Relaxed point defects in TaNbO5 (Pnma)

Each is one defect in a periodic cell, named by the atoms that it adds and removes. Nearby atoms may have rearranged, and its site needn't be the most stable one. Unless it was free, the lattice is the bulk crystal's, which may come from another functional.

One interstitial H atom (HNb16O80Ta16, charge +1), loosely relaxed in r2SCAN:
113
Lattice="0 11.4139 7.1371 0 11.4139 -7.1371 -12.2862 0 7.1371" pbc="T T T"
O -1.02 10.006 -4.97
O -3.744 10.01 -3.635
Ta -1.917 9.928 -3.345
Ta -1.905 15.616 -3.328
O -1.504 8.335 -2.527
O -1.551 14.017 -2.52
O -1.331 5.608 -2.301
O -1.371 11.316 -2.269
O -1.349 16.989 -2.22
O -5.184 7.215 -1.367
O -5.173 12.852 -1.349
O -7.669 11.519 -1.195
Nb -0.669 7.142 -1.088
Nb -0.662 12.814 -1.085
Nb -0.672 18.501 -1.082
O -0.105 3.007 -0.202
O -2.408 7.089 -0.16
Ta -8.068 10.023 -0.22
O -0.089 14.447 -0.168
O -0.113 20.219 -0.211
O -0.128 8.701 -0.102
O -2.388 12.867 -0.119
O -2.385 18.551 -0.099
Ta -4.228 7.162 0.217
O -9.892 10.01 0.166
Ta -4.212 12.877 0.234
Ta -4.223 18.58 0.215
O -12.078 11.784 0.312
H -11.678 12.471 0.896
Nb -11.619 9.874 1.107
O -4.655 2.953 1.18
O -4.701 5.671 1.166
O -4.584 8.66 1.212
O -4.625 11.381 1.203
O -4.642 14.372 1.204
O -4.7 17.086 1.156
O -4.652 20.069 1.189
O -7.07 10.01 1.339
O -7.143 15.723 1.388
O -10.996 13.98 2.102
O -1.029 15.747 2.133
O -0.988 4.259 2.199
O -10.96 8.407 2.227
O -0.942 10.048 2.283
Nb -5.462 4.309 2.488
Nb -5.427 10.021 2.492
Nb -5.482 15.738 2.484
O -10.759 16.802 2.536
Nb -5.471 21.432 2.488
O -10.762 11.129 2.571
Ta -10.38 7.032 3.348
Ta -10.378 12.747 3.33
Ta -10.394 18.438 3.322
O -3.721 4.338 3.471
O -6.128 8.579 3.549
O -3.708 10.061 3.519
O -3.727 15.83 3.464
O -6.175 20 3.547
O -6.167 0.02 3.574
O -6.107 2.871 3.579
O -6.153 5.724 3.573
O -8.56 7.163 3.641
O -6.15 11.436 3.563
O -8.546 12.923 3.598
O -6.098 14.299 3.585
O -6.163 17.154 3.576
Ta -1.915 15.678 3.744
O -8.58 18.557 3.662
Ta -1.893 9.906 3.867
O -1.573 14.013 4.529
Nb -6.817 7.168 4.643
O -1.565 8.274 4.606
Nb -6.842 12.871 4.63
Nb -6.821 1.461 4.655
Nb -6.843 18.586 4.653
O -11.287 12.887 4.94
O -11.303 18.56 4.927
O -11.263 7.149 4.965
O -1.32 11.2 5.069
O -5.153 7.176 5.752
O -5.206 12.83 5.79
O -7.616 8.528 5.937
O -7.705 11.512 5.901
Nb -0.742 12.925 5.931
O -7.631 14.23 5.942
O -7.664 19.945 5.937
O -7.606 2.824 5.965
O -7.634 5.812 5.954
O -7.609 17.22 5.974
Ta -8.065 4.314 6.917
Ta -8.079 10.017 6.893
Ta -8.055 15.718 6.92
O -2.412 12.877 6.972
O -9.905 9.957 7.24
O -9.886 15.731 7.248
O -9.894 4.28 7.256
O -12.214 5.832 7.259
O -12.207 11.554 7.275
O -12.152 17.341 7.311
Ta -4.234 12.863 7.362
Nb -11.63 4.277 8.203
Nb -11.612 9.968 8.236
Nb -11.614 15.672 8.191
O -4.626 11.376 8.351
O -7.107 10.052 8.47
O -7.133 15.692 8.524
O -10.918 8.409 9.37
O -10.939 14.152 9.358
O -10.672 11.168 9.612
O -10.765 16.846 9.698
Ta -10.364 12.776 10.438
O -8.555 12.938 10.799
O -11.334 12.819 12.019

One interstitial H atom (HNb16O80Ta16, atomic moments summing to 0.5 μB), loosely relaxed in r2SCAN:
113
Lattice="0 11.4139 7.1371 0 11.4139 -7.1371 -12.2862 0 7.1371" pbc="T T T"
O -1.028 9.956 -4.993
O -3.743 10.004 -3.668
Ta -1.914 9.988 -3.372
O -1.438 11.497 -2.453
O -1.457 5.792 -2.429
O -1.45 8.506 -2.398
O -1.424 14.207 -2.428
O -1.458 17.198 -2.426
O -5.159 7.112 -1.368
O -5.172 12.838 -1.372
O -7.638 11.49 -1.186
Nb -0.66 7.138 -1.103
Nb -0.658 12.836 -1.121
Nb -0.659 18.535 -1.106
Ta -8.06 9.986 -0.232
O -2.404 12.83 -0.166
O -2.39 7.125 -0.125
O -2.391 18.539 -0.132
O -0.019 11.396 -0.028
O -0.007 14.251 -0.003
O -9.879 9.984 0.121
Ta -4.212 7.13 0.221
Ta -4.216 12.842 0.211
Ta -4.211 18.554 0.221
O -4.695 2.933 1.145
Nb -11.62 9.972 1.079
O -4.649 5.643 1.199
O -4.647 8.634 1.169
O -4.648 11.354 1.191
O -4.63 14.348 1.169
O -4.651 17.07 1.202
O -4.637 20.062 1.169
H -9.154 12.913 1.328
O -7.116 9.983 1.36
O -7.108 15.692 1.352
O -1.033 4.3 2.141
O -1.007 9.995 2.169
O -1.007 15.678 2.171
O -10.826 8.626 2.397
O -10.862 11.336 2.412
O -10.853 14.372 2.443
Nb -5.47 4.282 2.484
Nb -5.457 9.986 2.478
Nb -5.455 15.688 2.479
Nb -5.469 21.393 2.481
Ta -10.36 7.125 3.335
Ta -10.357 12.842 3.331
O -6.139 2.832 3.544
O -3.745 4.252 3.477
O -3.741 9.976 3.48
O -6.143 14.246 3.538
O -3.742 15.686 3.486
O -6.132 5.691 3.593
O -8.53 7.127 3.633
O -6.132 8.546 3.553
O -6.152 11.397 3.569
O -6.15 17.093 3.579
O -8.529 18.543 3.633
O -6.109 19.949 3.565
O -6.153 22.808 3.573
O -8.542 12.83 3.728
Ta -1.915 4.282 3.765
Ta -1.912 9.992 3.782
Ta -1.912 15.693 3.785
Nb -6.826 1.422 4.639
Nb -6.821 7.139 4.647
Nb -6.818 18.535 4.646
O -1.441 8.498 4.729
O -1.472 11.493 4.738
Nb -6.786 12.838 4.664
O -1.457 14.213 4.765
O -11.266 7.126 4.946
O -11.262 18.548 4.948
O -11.257 12.832 4.952
O -5.084 12.843 5.713
O -5.164 7.135 5.772
O -7.629 2.796 5.925
O -7.645 5.789 5.95
O -7.633 8.504 5.935
O -7.623 19.912 5.931
O -7.548 11.493 6.008
O -7.545 14.208 5.981
O -7.646 17.196 5.955
Nb -0.672 12.836 6.059
Ta -8.062 4.283 6.904
Ta -8.056 9.99 6.922
Ta -8.058 15.695 6.92
O -12.284 5.685 7.096
O -12.265 8.54 7.143
O -2.386 12.829 7.07
O -12.28 17.107 7.117
O -12.273 19.961 7.123
O -12.277 22.814 7.124
O -12.265 2.831 7.152
O -9.885 10.026 7.23
O -9.886 15.65 7.23
O -9.88 4.27 7.265
Ta -4.221 12.843 7.35
Nb -11.622 4.287 8.217
Nb -11.616 9.995 8.211
Nb -11.617 15.679 8.211
O -4.717 11.356 8.3
O -7.153 9.931 8.535
O -7.149 15.738 8.531
O -10.843 5.666 9.511
O -10.807 8.655 9.533
O -10.842 11.36 9.52
O -10.827 14.346 9.543
O -10.822 17.051 9.508
Ta -10.359 7.147 10.472
Ta -10.375 12.843 10.486
O -8.545 12.832 10.781
O -11.282 12.836 12.096

One interstitial Be atom (BeNb16O80Ta16, charge +2), loosely relaxed in r2SCAN:
113
Lattice="0 11.4139 7.1371 0 11.4139 -7.1371 -12.2862 0 7.1371" pbc="T T T"
O -0.946 10.023 -4.97
O -3.69 9.948 -3.737
Ta -1.88 10.007 -3.368
Ta -1.98 15.693 -3.291
O -1.521 5.826 -2.424
O -1.523 11.54 -2.44
O -1.576 17.251 -2.448
O -1.38 8.557 -2.328
O -1.458 14.277 -2.272
O -5.124 12.719 -1.38
O -5.112 7.074 -1.304
Nb -0.664 7.153 -1.09
O -7.715 11.659 -1.061
Nb -0.685 12.804 -1.052
Nb -0.683 18.504 -1.075
Ta -8.003 10.042 -0.238
O -2.347 7.066 -0.053
O -2.407 12.804 -0.072
O -0.051 16.994 -0.07
O -2.413 18.474 -0.116
O -0.031 11.302 -0.032
O -9.826 9.887 0.119
Ta -4.236 12.872 0.242
Ta -4.239 18.569 0.232
Ta -4.177 7.156 0.301
O -4.674 14.474 1.015
O -4.583 3.067 1.087
O -4.539 8.74 1.141
Nb -11.556 9.933 1.075
O -7.187 15.667 1.346
O -4.776 17.204 1.335
O -4.705 5.765 1.383
O -7.065 9.973 1.362
O -4.717 11.489 1.353
O -1.026 4.259 2.198
O -1.026 9.817 2.154
O -10.829 11.455 2.236
O -0.921 15.611 2.275
O -10.757 14.422 2.436
Nb -5.517 4.277 2.526
O -10.815 8.694 2.474
Nb -5.447 9.985 2.521
Nb -5.504 15.671 2.473
Nb -5.461 21.306 2.488
Ta -10.368 7.13 3.341
Ta -10.375 12.858 3.331
Ta -10.312 18.538 3.326
O -6.033 2.607 3.387
O -6.059 14.061 3.401
O -3.738 15.631 3.412
O -5.969 19.719 3.427
O -3.789 4.205 3.548
O -6.026 8.372 3.461
O -3.7 10.008 3.524
O -8.543 7.124 3.638
O -6.279 5.502 3.734
O -6.223 11.218 3.744
O -8.561 12.776 3.71
O -6.253 16.904 3.735
O -6.214 22.561 3.74
Ta -1.874 9.988 3.771
Ta -1.927 15.691 3.827
O -8.526 18.557 3.76
Nb -6.743 1.343 4.61
O -1.298 11.598 4.555
Nb -6.814 12.832 4.648
Nb -6.838 7.142 4.655
Nb -6.749 18.506 4.703
O -1.425 8.58 4.842
O -11.353 18.409 4.847
O -11.281 7.05 4.947
O -11.349 12.799 4.903
O -1.458 14.271 4.92
O -7.394 2.947 5.792
O -5.203 7.041 5.793
O -7.586 8.607 5.841
O -5.149 12.852 5.781
O -7.54 14.346 5.811
O -7.439 20.085 5.816
O -7.791 5.872 6.04
O -7.605 11.605 6.116
Nb -0.85 12.719 6.094
O -7.648 17.335 6.117
Be -10.826 2.741 6.318
Ta -8.058 4.261 6.847
O -9.936 3.825 6.948
Ta -8.037 10.028 6.931
Ta -8.053 15.73 6.906
O -12.277 5.547 7.036
O -2.424 12.685 7.118
O -12.124 2.697 7.178
O -12.166 8.428 7.226
O -12.237 14.143 7.227
O -9.88 15.658 7.22
O -12.223 19.854 7.191
O -9.857 10.043 7.325
Ta -4.298 12.882 7.414
O -4.59 8.776 8.155
Nb -11.593 15.659 8.219
Nb -11.703 4.338 8.334
Nb -11.59 9.973 8.258
O -7.129 9.882 8.534
O -4.861 11.503 8.461
O -7.133 15.63 8.513
O -10.656 5.693 9.282
O -10.825 17.098 9.45
O -10.732 8.68 9.616
O -10.691 14.346 9.555
O -11.008 11.385 9.665
Ta -10.336 12.861 10.537
O -8.52 12.749 10.76
O -11.052 13.181 12.287
O -12.265 11.286 14.101

One interstitial Ag atom (AgNb16O80Ta16, charge +1), relaxed in r2SCAN:
113
Lattice="0 11.4139 7.1371 0 11.4139 -7.1371 -12.2862 0 7.1371" pbc="T T T"
O -0.962 9.922 -4.969
O -3.742 9.985 -3.707
Ta -1.912 9.968 -3.38
Ta -1.939 15.655 -3.35
O -6.254 11.186 -3.31
O -1.438 5.751 -2.426
O -1.511 8.483 -2.383
O -1.422 11.466 -2.445
O -1.456 14.17 -2.389
O -1.555 17.149 -2.36
O -5.152 7.126 -1.408
O -5.095 12.927 -1.406
Nb -0.687 7.12 -1.103
Nb -0.637 12.794 -1.101
Nb -0.721 18.482 -1.063
O -7.551 11.771 -0.781
Ta -8.019 10.05 -0.243
O -2.43 7.056 -0.123
O -2.373 12.733 -0.102
O -0.026 2.826 0
O -0.025 8.52 0.014
O -0.037 17.069 0.027
O -2.43 18.514 -0.03
O -9.844 9.973 0.054
Ta -4.244 7.205 0.206
Ta -4.198 12.904 0.217
Ta -4.263 18.642 0.229
O -4.589 3.126 1.018
O -4.584 8.817 1.011
Nb -11.593 9.94 1.047
O -4.543 14.492 1.059
O -4.885 17.23 1.249
O -4.804 5.841 1.32
O -4.894 11.539 1.251
Ag -7.67 12.82 1.255
O -7.17 9.826 1.379
O -7.15 15.472 1.355
O -0.984 4.3 2.202
O -0.969 9.966 2.211
O -0.906 15.55 2.247
O -10.75 8.618 2.356
O -10.81 11.335 2.363
O -10.863 14.289 2.377
Nb -5.489 4.327 2.459
Nb -5.471 9.969 2.474
Nb -5.459 15.724 2.47
Nb -5.495 21.433 2.5
O -6.087 2.646 3.348
Ta -10.354 7.12 3.335
Ta -10.345 12.819 3.321
O -6.068 19.784 3.339
O -3.767 4.213 3.429
O -6.024 8.37 3.406
O -3.746 9.995 3.411
O -8.46 12.889 3.405
O -5.967 14.081 3.423
O -3.734 15.774 3.4
Ta -10.393 18.499 3.359
O -6.256 5.514 3.721
O -8.537 7.107 3.731
O -6.257 11.245 3.662
O -6.283 16.939 3.672
O -8.569 18.533 3.709
Ta -1.924 9.951 3.797
Ta -1.916 15.659 3.795
Nb -6.756 1.464 4.624
Nb -6.777 12.856 4.635
Nb -6.814 18.572 4.612
Nb -6.792 7.152 4.66
O -1.523 8.455 4.777
O -1.507 11.448 4.758
O -1.62 14.18 4.829
O -11.317 7.155 4.915
O -11.362 18.454 4.935
O -11.226 12.812 4.956
O -5.093 7.156 5.718
O -7.581 14.379 5.712
O -7.478 20.156 5.717
O -7.53 2.999 5.764
O -7.471 8.688 5.818
O -5.214 12.754 5.817
O -7.848 11.662 5.923
Nb -0.713 12.808 6.064
O -7.651 17.384 6.08
O -7.591 5.98 6.159
Ta -8.051 15.767 6.844
Ta -8.046 4.356 6.887
Ta -8.062 10.088 6.856
O -12.279 5.68 7.105
O -12.246 11.357 7.107
O -2.421 12.75 7.09
O -12.256 14.22 7.134
O -12.27 19.931 7.116
O -12.26 22.797 7.107
O -9.869 4.242 7.216
O -9.87 15.714 7.175
O -9.857 9.871 7.251
Ta -4.239 12.912 7.408
Nb -11.621 4.265 8.197
O -4.646 8.833 8.166
Nb -11.6 9.943 8.227
Nb -11.57 15.642 8.218
O -7.106 10.139 8.447
O -7.128 15.642 8.447
O -4.76 11.594 8.567
O -10.78 5.596 9.502
O -10.786 11.32 9.504
O -10.647 14.307 9.463
O -10.791 17.038 9.51
O -10.84 8.587 9.553
Ta -10.351 12.809 10.48
O -8.561 12.705 10.968
O -11.398 12.881 12.004

One interstitial Ag atom (AgNb16O80Ta16, charge +3), loosely relaxed in r2SCAN:
113
Lattice="0 11.4139 7.1371 0 11.4139 -7.1371 -12.2862 0 7.1371" pbc="T T T"
O -1.011 10.188 -5.056
O -3.735 9.962 -3.634
Ta -1.892 9.978 -3.407
O -6.213 11.37 -3.345
O -1.491 5.823 -2.501
O -1.335 8.492 -2.461
O -1.452 11.453 -2.456
O -1.51 14.172 -2.481
O -1.302 17.137 -2.425
O -5.158 7.144 -1.373
Nb -0.695 7.101 -1.115
O -8.388 11.605 -1.063
Nb -0.704 12.838 -1.145
Nb -0.688 18.569 -1.111
O -5.68 12.845 -0.975
O -2.523 12.817 -0.354
O -2.422 7.088 -0.157
Ta -8.115 9.937 -0.174
O -11.558 11.574 -0.176
O -2.418 18.579 -0.153
O -0.13 5.5 -0.083
O -0.101 14.34 -0.097
O -0.135 20.198 -0.114
O -0.01 8.452 0.026
O -0.054 11.399 -0.043
Ta -4.241 7.125 0.227
Ta -4.237 18.587 0.235
Ta -4.271 12.86 0.271
O -9.783 9.453 0.382
O -4.721 5.613 1.176
O -4.632 8.628 1.198
Nb -11.588 9.905 1.153
O -4.471 14.381 1.25
O -4.663 17.122 1.248
O -4.69 20.125 1.157
O -4.615 2.89 1.296
O -7.005 10.127 1.297
O -4.508 11.397 1.326
O -7.011 15.564 1.305
O -1.001 4.051 2.088
O -0.904 10.087 2.241
O -0.916 15.604 2.231
O -10.661 11.333 2.339
O -10.645 14.29 2.286
Nb -5.475 4.328 2.523
O -11.091 8.568 2.502
Nb -5.413 10.015 2.504
Nb -5.414 15.677 2.503
Nb -5.478 21.37 2.527
Ta -10.277 12.828 3.35
Ta -10.401 7.073 3.384
Ta -10.404 18.569 3.383
O -3.727 4.333 3.488
O -6.148 8.565 3.547
O -3.682 9.977 3.495
O -3.687 15.691 3.501
O -6.119 19.916 3.525
O -6.137 5.741 3.554
O -6.043 14.227 3.587
O -6.172 17.069 3.597
Ta -1.889 4.268 3.734
O -8.579 7.204 3.715
O -6.074 11.393 3.652
O -8.575 18.477 3.701
O -6.186 2.887 3.779
Ta -1.871 9.975 3.808
O -8.475 12.834 3.784
Ta -1.875 15.679 3.804
Nb -6.939 1.435 4.642
O -1.499 8.396 4.609
Nb -6.821 7.193 4.666
Nb -6.719 12.845 4.739
Nb -6.826 18.5 4.663
O -11.334 12.857 4.874
O -11.26 6.954 5.008
O -1.429 11.354 5.023
O -1.43 14.279 4.992
O -11.254 18.722 5.008
O -7.513 5.636 5.847
O -5.157 7.134 5.773
O -7.51 20.077 5.819
O -5.036 12.846 5.881
O -7.544 11.482 6.028
Nb -0.668 12.825 6.026
O -7.517 14.267 5.972
O -8.385 2.686 6.071
O -7.546 8.466 6.055
O -7.572 17.275 6.09
Ag -9.946 1.438 6.672
O -11.564 2.711 6.929
Ta -8.121 4.35 6.973
Ta -8.043 9.992 6.962
Ta -8.04 15.718 6.957
O -9.895 9.935 7.117
O -9.892 15.737 7.128
O -2.167 12.838 7.243
O -12.262 17.268 7.203
O -9.788 4.835 7.526
Ta -4.092 12.85 7.476
Nb -11.597 9.965 8.135
Nb -11.603 15.706 8.132
Nb -11.585 4.342 8.29
O -4.64 11.421 8.458
O -7.162 10.066 8.599
O -7.156 15.612 8.591
O -10.647 11.275 9.32
O -10.724 14.301 9.258
O -10.8 8.598 9.478
O -10.763 17.001 9.525
O -11.075 5.624 9.69
Ta -10.373 12.816 10.249
O -8.59 12.869 10.745
O -11.47 12.816 11.728

One interstitial Ag atom (AgNb16O80Ta16, charge +2, atomic moments summing to 0.9 μB), loosely relaxed in r2SCAN:
113
Lattice="0 11.4139 7.1371 0 11.4139 -7.1371 -12.2862 0 7.1371" pbc="T T T"
O -1.031 10.162 -5.05
O -3.744 9.967 -3.635
Ta -1.902 9.985 -3.402
O -6.199 11.366 -3.367
O -1.458 5.81 -2.484
O -1.358 8.49 -2.472
O -1.488 14.168 -2.477
O -1.443 11.455 -2.443
O -1.324 17.137 -2.433
O -5.158 7.134 -1.382
Nb -0.694 7.119 -1.115
O -8.199 11.583 -1.123
Nb -0.673 12.837 -1.139
Nb -0.689 18.552 -1.111
O -5.551 12.842 -1.046
Ag -9.91 12.855 -0.434
O -2.477 12.823 -0.317
O -2.428 7.095 -0.163
Ta -8.088 9.948 -0.201
O -2.426 18.573 -0.16
O -11.745 11.535 -0.101
O -0.075 14.33 -0.083
O -0.123 20.13 -0.084
O -0.11 5.578 -0.049
O -0.036 8.499 0.017
O -0.031 11.411 -0.025
O -0.002 17.226 0.062
Ta -4.245 7.116 0.222
Ta -4.244 18.595 0.228
O -9.8 9.57 0.331
Ta -4.229 12.859 0.278
Nb -11.61 9.929 1.123
O -4.718 5.608 1.173
O -4.638 8.62 1.193
O -4.664 17.126 1.24
O -4.693 20.128 1.15
O -4.636 2.897 1.281
O -6.997 10.121 1.288
O -4.49 11.387 1.321
O -4.459 14.382 1.254
O -7 15.577 1.295
O -1.027 4.087 2.088
O -0.918 10.098 2.242
O -0.927 15.584 2.233
O -10.681 14.291 2.31
O -10.683 11.328 2.359
Nb -5.483 4.316 2.531
O -11.053 8.584 2.494
Nb -5.409 10.012 2.496
Nb -5.408 15.681 2.497
Nb -5.488 21.38 2.533
Ta -10.283 12.826 3.347
Ta -10.403 7.095 3.382
Ta -10.405 18.548 3.382
O -3.737 4.322 3.495
O -6.144 5.748 3.548
O -6.147 8.576 3.543
O -3.691 9.961 3.503
O -3.694 15.714 3.509
O -6.125 19.908 3.518
O -6.08 11.397 3.635
O -6.049 14.231 3.578
O -6.17 17.063 3.591
Ta -1.898 4.26 3.737
O -8.574 7.215 3.695
O -8.471 12.837 3.749
O -8.572 18.468 3.688
O -6.171 2.887 3.755
Ta -1.878 9.981 3.816
Ta -1.879 15.672 3.813
O -1.475 8.407 4.625
Nb -6.92 1.434 4.662
Nb -6.826 7.197 4.656
Nb -6.729 12.845 4.716
Nb -6.83 18.497 4.655
O -11.301 12.848 4.898
O -11.253 7.005 5.016
O -1.455 11.381 4.984
O -1.464 14.25 4.953
O -11.25 18.676 5.016
O -5.158 7.14 5.762
O -7.525 20.023 5.84
O -7.535 5.694 5.866
O -5.053 12.847 5.859
O -8.185 2.707 6.011
O -7.551 8.487 6.036
O -7.559 11.49 6.016
O -7.536 14.253 5.968
Nb -0.674 12.827 6.071
O -7.573 17.25 6.072
Ta -8.089 4.338 6.943
O -11.753 2.749 7.002
Ta -8.048 10.001 6.957
Ta -8.045 15.706 6.955
O -9.896 9.942 7.143
O -2.219 12.836 7.239
O -9.893 15.734 7.153
O -9.803 4.707 7.473
Ta -4.125 12.85 7.463
Nb -11.6 9.968 8.163
Nb -11.605 15.701 8.159
Nb -11.609 4.322 8.261
O -4.664 11.414 8.442
O -7.169 10.063 8.594
O -7.161 15.616 8.587
O -10.73 14.297 9.305
O -10.664 11.281 9.371
O -10.821 8.588 9.487
O -10.786 17.011 9.537
O -11.036 5.609 9.683
Ta -10.361 12.818 10.301
O -8.563 12.865 10.727
O -11.417 12.823 11.818

One interstitial Li atom (LiNb16O80Ta16, charge +1), relaxed in r2SCAN:
113
Lattice="0 11.4139 7.1371 0 11.4139 -7.1371 -12.2862 0 7.1371" pbc="T T T"
O -1.049 9.888 -4.964
O -3.757 9.989 -3.604
O -6.166 11.395 -3.528
Ta -1.919 9.993 -3.339
O -1.355 5.834 -2.485
O -1.396 11.541 -2.503
O -1.463 17.217 -2.431
O -1.441 8.554 -2.314
O -1.44 14.252 -2.339
O -5.224 7.137 -1.341
O -5.239 12.901 -1.297
O -7.674 11.501 -1.181
Nb -0.651 7.138 -1.069
Nb -0.638 12.812 -1.105
Nb -0.633 18.563 -1.109
O -2.418 7.056 -0.165
Ta -8.088 9.996 -0.227
O -2.422 12.732 -0.19
O -2.417 18.601 -0.19
O -0.001 5.643 -0.054
O -0.093 17.061 -0.012
O -0.07 22.774 0.023
O -0.013 8.494 0.113
O -0.05 14.211 0.08
Ta -4.227 7.138 0.223
O -9.894 10.026 0.17
Ta -4.211 12.837 0.244
Ta -4.21 18.559 0.241
Li -2.891 15.718 1.003
Nb -11.636 9.981 1.126
O -4.638 2.946 1.17
O -4.671 5.677 1.23
O -4.589 8.669 1.171
O -4.35 14.42 1.197
O -4.38 17.003 1.234
O -4.657 20.032 1.229
O -7.095 9.945 1.335
O -4.694 11.407 1.277
O -6.94 15.681 1.285
O -1.251 15.691 2.051
O -1.04 4.26 2.16
O -1.047 10.055 2.167
O -10.813 8.642 2.437
O -10.917 11.364 2.44
Nb -5.466 4.276 2.488
Nb -5.459 9.949 2.495
O -10.86 14.365 2.468
Nb -5.453 21.43 2.5
Nb -5.436 15.683 2.569
Ta -10.401 7.129 3.375
Ta -10.378 12.854 3.368
Ta -10.376 18.555 3.364
O -6.138 2.819 3.539
O -3.757 4.27 3.503
O -6.133 8.499 3.546
O -3.759 9.957 3.523
O -6.083 14.203 3.52
O -6.178 5.656 3.605
O -8.562 7.071 3.624
O -6.19 11.348 3.611
O -8.533 12.851 3.589
O -3.698 15.68 3.594
O -6.113 17.11 3.567
O -8.533 18.504 3.583
O -6.157 19.964 3.556
Ta -1.922 4.289 3.787
Ta -1.922 10.001 3.792
Ta -1.863 15.706 3.812
Nb -6.86 1.441 4.649
Nb -6.855 12.792 4.65
Nb -6.857 18.583 4.646
Nb -6.857 7.11 4.65
O -1.366 8.512 4.714
O -1.483 11.504 4.734
O -1.303 14.22 4.723
O -11.235 7.213 5.017
O -11.216 12.886 5.019
O -11.213 18.486 5.014
O -5.232 7.065 5.835
O -5.221 12.815 5.798
O -7.695 2.818 5.902
O -7.639 8.524 5.908
O -7.73 11.516 5.948
O -7.659 14.236 5.883
O -7.688 17.194 5.927
O -7.708 19.919 5.896
O -7.716 5.802 5.964
Nb -0.649 12.823 6.062
Ta -8.054 4.288 6.926
Ta -8.082 9.988 6.914
Ta -8.092 15.697 6.894
O -2.415 12.888 6.968
O -12.283 11.349 7.078
O -12.233 2.798 7.171
O -12.239 19.921 7.167
O -9.888 9.923 7.307
O -9.92 15.679 7.321
O -9.845 4.272 7.38
Ta -4.224 12.852 7.361
Nb -11.638 4.273 8.241
Nb -11.648 15.688 8.233
Nb -11.631 9.982 8.26
O -4.611 11.364 8.369
O -7.09 10.016 8.476
O -7.107 15.688 8.46
O -10.91 5.691 9.528
O -10.85 11.406 9.496
O -10.869 8.688 9.648
O -11.015 17.066 9.592
O -10.993 14.392 9.668
Ta -10.402 12.862 10.509
O -8.562 12.884 10.754
O -11.233 12.726 12.149

One interstitial Cu atom (CuNb16O80Ta16, charge +1), loosely relaxed in r2SCAN:
113
Lattice="0 11.4139 7.1371 0 11.4139 -7.1371 -12.2862 0 7.1371" pbc="T T T"
O -1.008 10.028 -4.936
O -3.724 9.976 -3.625
O -6.156 11.291 -3.454
Ta -1.892 9.902 -3.314
Ta -1.912 15.618 -3.311
O -1.476 8.3 -2.529
O -1.542 14.038 -2.476
O -1.298 17.031 -2.304
O -1.381 5.572 -2.23
O -1.368 11.292 -2.238
O -5.196 7.168 -1.324
O -5.309 12.826 -1.272
O -7.9 11.627 -1.209
Nb -0.663 7.082 -1.073
Nb -0.666 12.8 -1.058
Nb -0.642 18.521 -1.078
Ta -8.072 10.056 -0.253
O -0.012 2.995 -0.154
O -0.077 8.702 -0.167
O -2.434 12.816 -0.152
O -2.413 7.134 -0.134
O -0.112 14.407 -0.113
O -2.392 18.448 -0.128
O -0.123 20.116 -0.096
O -12.143 11.551 0.148
O -9.862 9.884 0.189
Ta -4.241 12.92 0.247
Ta -4.203 18.575 0.227
Ta -4.223 7.211 0.252
O -4.56 8.773 1.146
Nb -11.621 9.93 1.122
O -4.565 14.501 1.106
O -4.543 20.172 1.089
O -4.591 3.025 1.178
O -4.694 5.773 1.304
O -7.034 10.079 1.286
O -4.701 17.202 1.331
O -4.66 11.529 1.362
O -7.07 15.71 1.372
O -1.058 4.195 2.178
O -1.016 9.903 2.183
O -0.988 15.758 2.194
O -10.975 8.429 2.323
O -10.896 14.141 2.254
Nb -5.451 4.349 2.525
Nb -5.434 10.048 2.51
O -10.737 11.166 2.529
Nb -5.422 15.709 2.534
Nb -5.409 21.344 2.471
O -10.865 16.86 2.621
Ta -10.377 7.03 3.359
Ta -10.375 12.762 3.351
Ta -10.383 18.47 3.353
O -3.745 4.337 3.549
O -6.063 8.477 3.463
O -3.718 10.062 3.531
O -6.051 14.138 3.458
O -3.701 15.65 3.52
O -6.06 19.839 3.451
O -6.087 2.799 3.556
O -8.543 18.522 3.642
O -6.23 5.638 3.669
O -8.554 7.2 3.678
O -6.234 11.297 3.708
O -8.55 12.878 3.69
O -6.184 16.994 3.724
Ta -1.885 9.925 3.814
Ta -1.864 15.595 3.812
Nb -6.808 1.384 4.558
O -1.378 14.008 4.597
Nb -6.824 7.206 4.65
O -1.544 8.346 4.672
Nb -6.821 12.87 4.665
Nb -6.839 18.55 4.664
O -1.242 11.328 4.833
O -11.271 7.043 4.98
O -11.304 12.848 4.953
O -11.259 18.647 4.972
O -5.166 7.121 5.785
O -5.168 12.858 5.816
O -7.574 20.065 5.816
Cu -9.514 2.057 5.864
O -7.787 2.847 5.917
O -7.553 8.636 5.891
O -7.532 14.358 5.861
O -7.66 5.888 6.022
O -7.677 11.628 6.069
Nb -0.666 12.797 6.107
O -7.703 17.337 6.066
Ta -8.049 10.064 6.941
Ta -8.047 15.752 6.932
Ta -8.07 4.38 6.959
O -2.378 12.831 7.021
O -12.233 5.856 7.337
O -9.869 10 7.297
O -12.202 11.557 7.309
O -9.864 15.614 7.279
O -12.139 17.264 7.258
O -9.872 4.398 7.379
Ta -4.219 12.9 7.404
Nb -11.632 9.93 8.213
Nb -11.615 15.665 8.213
Nb -11.662 4.26 8.272
O -4.688 11.468 8.44
O -7.084 10.002 8.522
O -7.09 15.696 8.516
O -10.894 8.422 9.373
O -10.976 14.125 9.427
O -10.708 16.857 9.645
O -10.83 11.141 9.704
Ta -10.36 12.739 10.446
O -8.504 12.824 10.582
O -11.1 12.843 12.198
